Relaxed structures from a DFT study of atomic Cl adsorbed on hydroxylated monoclinic HfO2(-111), with 2.3 terminal OH and 2.3 bridging OH per nm²

They can include metastable forms and reference structures, such as a clean host or a free molecule. Learned potentials proposed many of the starting structures, and made any amorphous part.

A slab (ClH12Hf36O78, net moment 1 μB), relaxed in r2SCAN+rVV10 with the first 45 atoms held:
127
Lattice="11.8704 0 0 -4.9449 11.0328 0 0 0 28" pbc="T T F"
H 5.751 0.775 5.004
H 0.148 4.439 5
H 6.411 8.122 5.001
O 6.536 0.742 5.556
O 0.933 4.409 5.553
O 7.196 8.091 5.554
H 7.313 2.317 5.789
H 1.708 5.995 5.787
H -3.897 9.674 5.787
O 7.827 3.063 6.194
O 2.221 6.74 6.193
O -3.384 10.418 6.194
O 10.59 0.437 6.717
O 4.985 4.115 6.717
O -0.62 7.793 6.717
O 4.18 0.523 6.891
O -1.425 4.201 6.891
O 4.84 7.878 6.891
O 1.743 1.992 7.309
Hf 9.5 2.307 7.263
O 8.008 5.67 7.308
Hf 3.895 5.984 7.263
O 2.403 9.348 7.307
Hf -1.71 9.662 7.263
Hf 6.26 0.164 7.485
O 8.253 0.694 7.528
Hf 3.756 2.563 7.468
Hf 0.655 3.841 7.484
O 2.648 4.372 7.528
Hf -1.849 6.241 7.467
Hf 6.92 7.519 7.484
O -2.957 8.05 7.527
Hf 4.416 9.918 7.467
Hf 0.508 0.409 7.787
Hf 6.774 4.087 7.787
Hf 1.168 7.764 7.787
O 5.817 2.115 8.188
O 0.213 5.793 8.187
O 6.478 9.47 8.187
O -0.555 2.245 8.378
O 5.71 5.923 8.378
O 0.104 9.6 8.378
O 8.502 3.201 8.729
O 2.897 6.879 8.728
O -2.708 10.556 8.728
O 3.703 2.782 9.422
O -1.908 6.459 9.442
O 4.372 10.128 9.442
O 6.621 0.13 9.79
O 1.002 3.844 9.772
O 7.292 7.529 9.818
O 6.471 3.983 9.936
O 0.858 7.664 9.942
O 0.203 0.286 9.953
Hf 5.494 1.978 10.285
Hf -0.123 5.659 10.298
Hf 6.159 9.333 10.3
Hf -0.264 2.283 10.537
Hf 5.998 5.97 10.542
O 4.223 0.416 10.566
O -1.389 4.08 10.587
O 4.879 7.773 10.563
Hf 0.376 9.636 10.572
O 9.639 1.648 10.706
O 4.033 5.38 10.702
O -1.6 9.038 10.697
Hf -2.691 10.876 10.745
Hf 8.513 3.475 10.752
Hf 2.901 7.189 10.758
Hf 8.353 0.097 10.997
Hf 2.752 3.82 10.957
Hf -2.833 7.464 11.034
O 1.775 1.831 11.311
O 8.027 5.455 11.358
O 2.396 9.155 11.386
O 7.229 1.93 11.487
O 1.626 5.651 11.493
O -3.966 9.323 11.599
O 4.551 3.014 11.812
O -1.079 6.624 11.882
O 5.183 10.238 11.896
O -0.247 2.586 12.552
O 6.028 6.361 12.574
O 0.345 9.923 12.619
O 8.813 3.458 12.885
O 3.219 7.221 12.923
O -2.337 10.985 12.851
O 2.445 3.714 13.038
O -3.191 7.33 13.134
O 3.082 11.019 13.099
Hf 1.505 1.733 13.486
Hf 7.761 5.342 13.481
Hf 2.09 9.045 13.536
O 5.589 1.43 13.744
O 0.234 0.139 13.768
Hf 7.582 1.919 13.794
Hf 4.514 3.283 13.765
O 0.023 5.033 13.785
Hf 2.011 5.62 13.814
Hf -3.544 9.391 13.757
Hf 5.169 10.579 13.84
O 6.52 3.789 13.93
Hf -1.101 6.765 13.883
Hf -1.254 3.412 14.04
O 0.922 7.421 14.046
O -1.322 8.889 13.971
Hf 5.033 7.17 14.072
O 6.408 8.819 14.19
Hf -0.666 10.956 14.151
O 9.684 1.534 14.425
O 4.098 5.307 14.408
O 3.292 1.833 14.536
O 9.52 5.181 14.527
O 3.933 9.011 14.55
O 0.435 2.676 15.095
O 6.677 6.266 15.117
O 1.043 10.104 15.127
O -2.527 10.523 15.341
H 0.955 3.419 15.504
H 1.571 10.828 15.546
O 7.306 1.4 15.737
O 1.763 4.955 15.72
H 7.27 6.815 15.65
Cl -2.399 7.69 16.073
H -2.405 9.962 16.118
H 8.086 1.379 16.298
H 2.546 4.912 16.274

A slab (ClH12Hf36O78, net moment 1 μB), relaxed in r2SCAN+rVV10 with the first 45 atoms held:
127
Lattice="11.8704 0 0 -4.9449 11.0328 0 0 0 28" pbc="T T F"
H 5.751 0.775 5.004
H 0.148 4.439 5
H 6.411 8.122 5.001
O 6.536 0.742 5.556
O 0.933 4.409 5.553
O 7.196 8.091 5.554
H 7.313 2.317 5.789
H 1.708 5.995 5.787
H -3.897 9.674 5.787
O 7.827 3.063 6.194
O 2.221 6.74 6.193
O -3.384 10.418 6.194
O 10.59 0.437 6.717
O 4.985 4.115 6.717
O -0.62 7.793 6.717
O 4.18 0.523 6.891
O -1.425 4.201 6.891
O 4.84 7.878 6.891
O 1.743 1.992 7.309
Hf 9.5 2.307 7.263
O 8.008 5.67 7.308
Hf 3.895 5.984 7.263
O 2.403 9.348 7.307
Hf -1.71 9.662 7.263
Hf 6.26 0.164 7.485
O 8.253 0.694 7.528
Hf 3.756 2.563 7.468
Hf 0.655 3.841 7.484
O 2.648 4.372 7.528
Hf -1.849 6.241 7.467
Hf 6.92 7.519 7.484
O -2.957 8.05 7.527
Hf 4.416 9.918 7.467
Hf 0.508 0.409 7.787
Hf 6.774 4.087 7.787
Hf 1.168 7.764 7.787
O 5.817 2.115 8.188
O 0.213 5.793 8.187
O 6.478 9.47 8.187
O -0.555 2.245 8.378
O 5.71 5.923 8.378
O 0.104 9.6 8.378
O 8.502 3.201 8.729
O 2.897 6.879 8.728
O -2.708 10.556 8.728
O 3.696 2.763 9.436
O -1.909 6.44 9.433
O 4.355 10.107 9.432
O 6.613 0.139 9.783
O 1.01 3.827 9.793
O 7.266 7.5 9.791
O 0.209 0.303 9.937
O 6.468 3.98 9.941
O 0.868 7.651 9.938
Hf 5.495 1.97 10.287
Hf -0.115 5.656 10.297
Hf 6.152 9.329 10.293
Hf -0.269 2.277 10.543
Hf 0.392 9.624 10.545
O 4.229 0.408 10.62
O -1.38 4.093 10.623
Hf 5.991 5.954 10.582
O 4.887 7.766 10.644
O 9.623 1.685 10.665
Hf 8.507 3.5 10.749
O 4.016 5.352 10.675
O -1.587 9.037 10.667
Hf 2.912 7.165 10.759
Hf -2.697 10.85 10.75
Hf 8.362 0.122 10.972
Hf 2.757 3.793 10.991
Hf -2.853 7.477 10.979
O 1.775 1.795 11.365
O 8.026 5.478 11.36
O 2.436 9.135 11.365
O 7.235 1.955 11.489
O 1.633 5.633 11.514
O -3.975 9.308 11.497
O 4.557 2.988 11.841
O -1.057 6.697 11.836
O 5.22 10.378 11.83
O -0.283 2.518 12.572
O 5.938 6.162 12.626
O 0.376 9.863 12.576
O 8.797 3.513 12.915
O -2.406 10.863 12.918
O 3.211 7.18 12.975
O 2.463 3.669 13.094
O -3.18 7.34 13.076
O 3.079 11.03 13.053
Hf 1.466 1.676 13.514
Hf 7.711 5.352 13.507
Hf 2.135 9.033 13.512
O 5.601 1.349 13.713
O -0.022 5.061 13.675
O 6.259 8.764 13.744
Hf 7.602 1.915 13.799
Hf 4.524 3.115 13.799
Hf 1.933 5.614 13.816
Hf -1.131 6.883 13.799
Hf -3.617 9.28 13.809
Hf 5.16 10.604 13.787
O 0.253 0.099 14
Hf -1.266 3.466 14.026
O 6.504 3.736 14.021
O 0.885 7.445 14.009
Hf -0.605 10.78 14.04
Hf 5.012 7.226 14.141
O 9.658 1.574 14.405
O 4.07 5.191 14.415
O -1.548 8.909 14.411
O 3.931 9.107 14.523
O 3.271 1.622 14.573
O -2.334 5.331 14.558
O 0.407 2.703 15.079
O 6.774 6.403 15.059
O 1.084 10.054 15.095
H 0.921 3.46 15.491
H 7.266 7.121 15.528
H 1.597 10.808 15.496
O 7.293 1.308 15.715
O 1.617 4.918 15.695
O -3.895 8.735 15.743
H 8.056 1.276 16.297
H -3.12 8.72 16.31
H 2.301 5.026 16.361
Cl 4.031 6.681 16.425

A slab (ClH12Hf36O78, net moment 1 μB), relaxed in r2SCAN+rVV10 with the first 45 atoms held:
127
Lattice="11.8704 0 0 -4.9449 11.0328 0 0 0 28" pbc="T T F"
H 5.751 0.775 5.004
H 0.148 4.439 5
H 6.411 8.122 5.001
O 6.536 0.742 5.556
O 0.933 4.409 5.553
O 7.196 8.091 5.554
H 7.313 2.317 5.789
H 1.708 5.995 5.787
H -3.897 9.674 5.787
O 7.827 3.063 6.194
O 2.221 6.74 6.193
O -3.384 10.418 6.194
O 10.59 0.437 6.717
O 4.985 4.115 6.717
O -0.62 7.793 6.717
O 4.18 0.523 6.891
O -1.425 4.201 6.891
O 4.84 7.878 6.891
O 1.743 1.992 7.309
Hf 9.5 2.307 7.263
O 8.008 5.67 7.308
Hf 3.895 5.984 7.263
O 2.403 9.348 7.307
Hf -1.71 9.662 7.263
Hf 6.26 0.164 7.485
O 8.253 0.694 7.528
Hf 3.756 2.563 7.468
Hf 0.655 3.841 7.484
O 2.648 4.372 7.528
Hf -1.849 6.241 7.467
Hf 6.92 7.519 7.484
O -2.957 8.05 7.527
Hf 4.416 9.918 7.467
Hf 0.508 0.409 7.787
Hf 6.774 4.087 7.787
Hf 1.168 7.764 7.787
O 5.817 2.115 8.188
O 0.213 5.793 8.187
O 6.478 9.47 8.187
O -0.555 2.245 8.378
O 5.71 5.923 8.378
O 0.104 9.6 8.378
O 8.502 3.201 8.729
O 2.897 6.879 8.728
O -2.708 10.556 8.728
O 3.695 2.753 9.432
O -1.908 6.44 9.435
O 4.357 10.117 9.433
O 6.605 0.144 9.791
O 1.008 3.816 9.783
O 7.276 7.505 9.793
O 0.207 0.296 9.938
O 6.474 3.98 9.937
O 0.863 7.657 9.94
Hf 5.492 1.974 10.294
Hf -0.11 5.648 10.287
Hf 6.15 9.334 10.297
Hf -0.268 2.269 10.545
Hf 5.996 5.954 10.543
O 4.227 0.41 10.643
O -1.376 4.085 10.62
O 4.885 7.77 10.622
Hf 0.386 9.632 10.582
O 9.624 1.682 10.667
O 4.018 5.362 10.665
Hf 2.902 7.177 10.748
O -1.589 9.029 10.676
Hf 8.513 3.495 10.751
Hf -2.693 10.843 10.759
Hf 8.357 0.122 10.979
Hf 2.757 3.8 10.973
Hf -2.848 7.47 10.991
O 1.776 1.78 11.365
O 8.041 5.473 11.365
O 2.421 9.155 11.36
O 7.235 1.952 11.497
O 1.63 5.632 11.489
O -3.973 9.31 11.515
O 4.559 3.023 11.83
O -1.049 6.665 11.841
O 5.208 10.374 11.836
O -0.284 2.508 12.576
O 5.983 6.196 12.572
O 0.334 9.841 12.624
O 8.805 3.508 12.918
O 3.192 7.19 12.914
O -2.394 10.857 12.975
O 2.419 3.674 13.053
O -3.142 7.347 13.094
O 3.085 11.017 13.075
Hf 1.475 1.678 13.512
Hf 7.732 5.354 13.514
Hf 2.106 9.03 13.507
O 5.599 1.409 13.744
O -0.004 5.027 13.713
O 6.244 8.739 13.677
Hf 7.593 1.924 13.809
Hf 4.5 3.249 13.787
Hf 1.997 5.593 13.799
Hf -1.081 6.792 13.799
Hf -3.672 9.291 13.818
Hf 5.134 10.561 13.8
O 0.225 0.089 14.009
Hf -1.265 3.425 14.04
O 6.518 3.777 13.999
Hf 5 7.143 14.027
O 0.899 7.413 14.021
Hf -0.592 10.903 14.139
O 9.663 1.554 14.41
O 4.052 5.252 14.405
O -1.534 8.868 14.415
O 3.271 1.752 14.523
O -2.334 5.3 14.573
O 3.931 9.008 14.558
O 0.424 2.699 15.095
O 6.672 6.38 15.079
O 1.168 10.08 15.058
H 0.937 3.453 15.496
H 7.187 7.137 15.491
H 1.66 10.798 15.528
O 7.316 1.378 15.742
O 1.687 4.985 15.715
O 7.883 8.592 15.695
H 8.092 1.363 16.308
H 2.45 4.954 16.297
H -3.303 8.697 16.361
Cl -1.577 10.357 16.421

A slab (ClH12Hf36O78, net moment 1 μB), relaxed in r2SCAN+rVV10 with the first 45 atoms held:
127
Lattice="11.8704 0 0 -4.9449 11.0328 0 0 0 28" pbc="T T F"
H 5.751 0.775 5.004
H 0.148 4.439 5
H 6.411 8.122 5.001
O 6.536 0.742 5.556
O 0.933 4.409 5.553
O 7.196 8.091 5.554
H 7.313 2.317 5.789
H 1.708 5.995 5.787
H -3.897 9.674 5.787
O 7.827 3.063 6.194
O 2.221 6.74 6.193
O -3.384 10.418 6.194
O 10.59 0.437 6.717
O 4.985 4.115 6.717
O -0.62 7.793 6.717
O 4.18 0.523 6.891
O -1.425 4.201 6.891
O 4.84 7.878 6.891
O 1.743 1.992 7.309
Hf 9.5 2.307 7.263
O 8.008 5.67 7.308
Hf 3.895 5.984 7.263
O 2.403 9.348 7.307
Hf -1.71 9.662 7.263
Hf 6.26 0.164 7.485
O 8.253 0.694 7.528
Hf 3.756 2.563 7.468
Hf 0.655 3.841 7.484
O 2.648 4.372 7.528
Hf -1.849 6.241 7.467
Hf 6.92 7.519 7.484
O -2.957 8.05 7.527
Hf 4.416 9.918 7.467
Hf 0.508 0.409 7.787
Hf 6.774 4.087 7.787
Hf 1.168 7.764 7.787
O 5.817 2.115 8.188
O 0.213 5.793 8.187
O 6.478 9.47 8.187
O -0.555 2.245 8.378
O 5.71 5.923 8.378
O 0.104 9.6 8.378
O 8.502 3.201 8.729
O 2.897 6.879 8.728
O -2.708 10.556 8.728
O 3.698 2.768 9.433
O -1.906 6.441 9.435
O 4.357 10.113 9.435
O 6.612 0.147 9.784
O 1.009 3.826 9.788
O 7.272 7.503 9.797
O 0.205 0.295 9.937
O 6.471 3.982 9.941
O 0.865 7.654 9.937
Hf 5.492 1.979 10.294
Hf -0.112 5.654 10.295
Hf 6.15 9.332 10.297
Hf -0.266 2.275 10.546
Hf 0.392 9.632 10.544
O 4.223 0.413 10.611
O -1.377 4.088 10.621
Hf 5.994 5.959 10.583
O 4.886 7.768 10.631
O 9.626 1.679 10.667
Hf 8.512 3.488 10.742
O 4.023 5.362 10.691
O -1.588 9.035 10.675
Hf -2.698 10.852 10.748
Hf 2.909 7.175 10.754
Hf 8.36 0.121 10.982
Hf 2.755 3.795 10.985
Hf -2.847 7.472 10.984
O 1.767 1.79 11.349
O 8.045 5.463 11.353
O 2.427 9.15 11.354
O 7.237 1.955 11.495
O 1.637 5.634 11.502
O -3.974 9.306 11.515
O 4.548 3.004 11.84
O -1.053 6.683 11.844
O 5.216 10.368 11.845
O -0.286 2.517 12.58
O 6.014 6.221 12.623
O 0.373 9.895 12.572
O 8.806 3.518 12.916
O 3.205 7.218 12.943
O -2.409 10.88 12.915
O 2.402 3.638 13.072
O -3.179 7.327 13.081
O 3.081 11.029 13.068
Hf 1.472 1.677 13.51
Hf 7.75 5.328 13.479
Hf 2.118 9.044 13.506
O 5.599 1.385 13.732
O -0.006 5.063 13.733
Hf 7.587 1.922 13.813
Hf 4.49 3.208 13.801
Hf 1.995 5.598 13.793
Hf -1.106 6.883 13.806
O 6.248 8.746 13.762
Hf -3.621 9.28 13.78
Hf 5.152 10.579 13.808
O 0.25 0.086 14.021
Hf -1.252 3.465 14.04
O 6.515 3.772 14.021
O 0.899 7.448 13.991
Hf -0.602 10.826 14.038
Hf 4.968 7.182 14.112
O 4.064 5.206 14.306
O 9.662 1.571 14.412
O -1.557 8.925 14.398
O 3.903 9.069 14.546
O 3.263 1.658 14.571
O -2.335 5.33 14.564
O 0.426 2.716 15.1
O 6.813 6.447 15.134
O 1.067 10.067 15.098
H 0.946 3.458 15.504
H 7.306 7.28 15.51
H 1.586 10.812 15.505
O 7.299 1.318 15.731
O 1.729 5.034 15.722
O 7.978 8.615 15.714
H 8.076 1.279 16.294
H 2.507 5.033 16.287
H -3.1 8.555 16.255
Cl 5.052 6.939 16.68
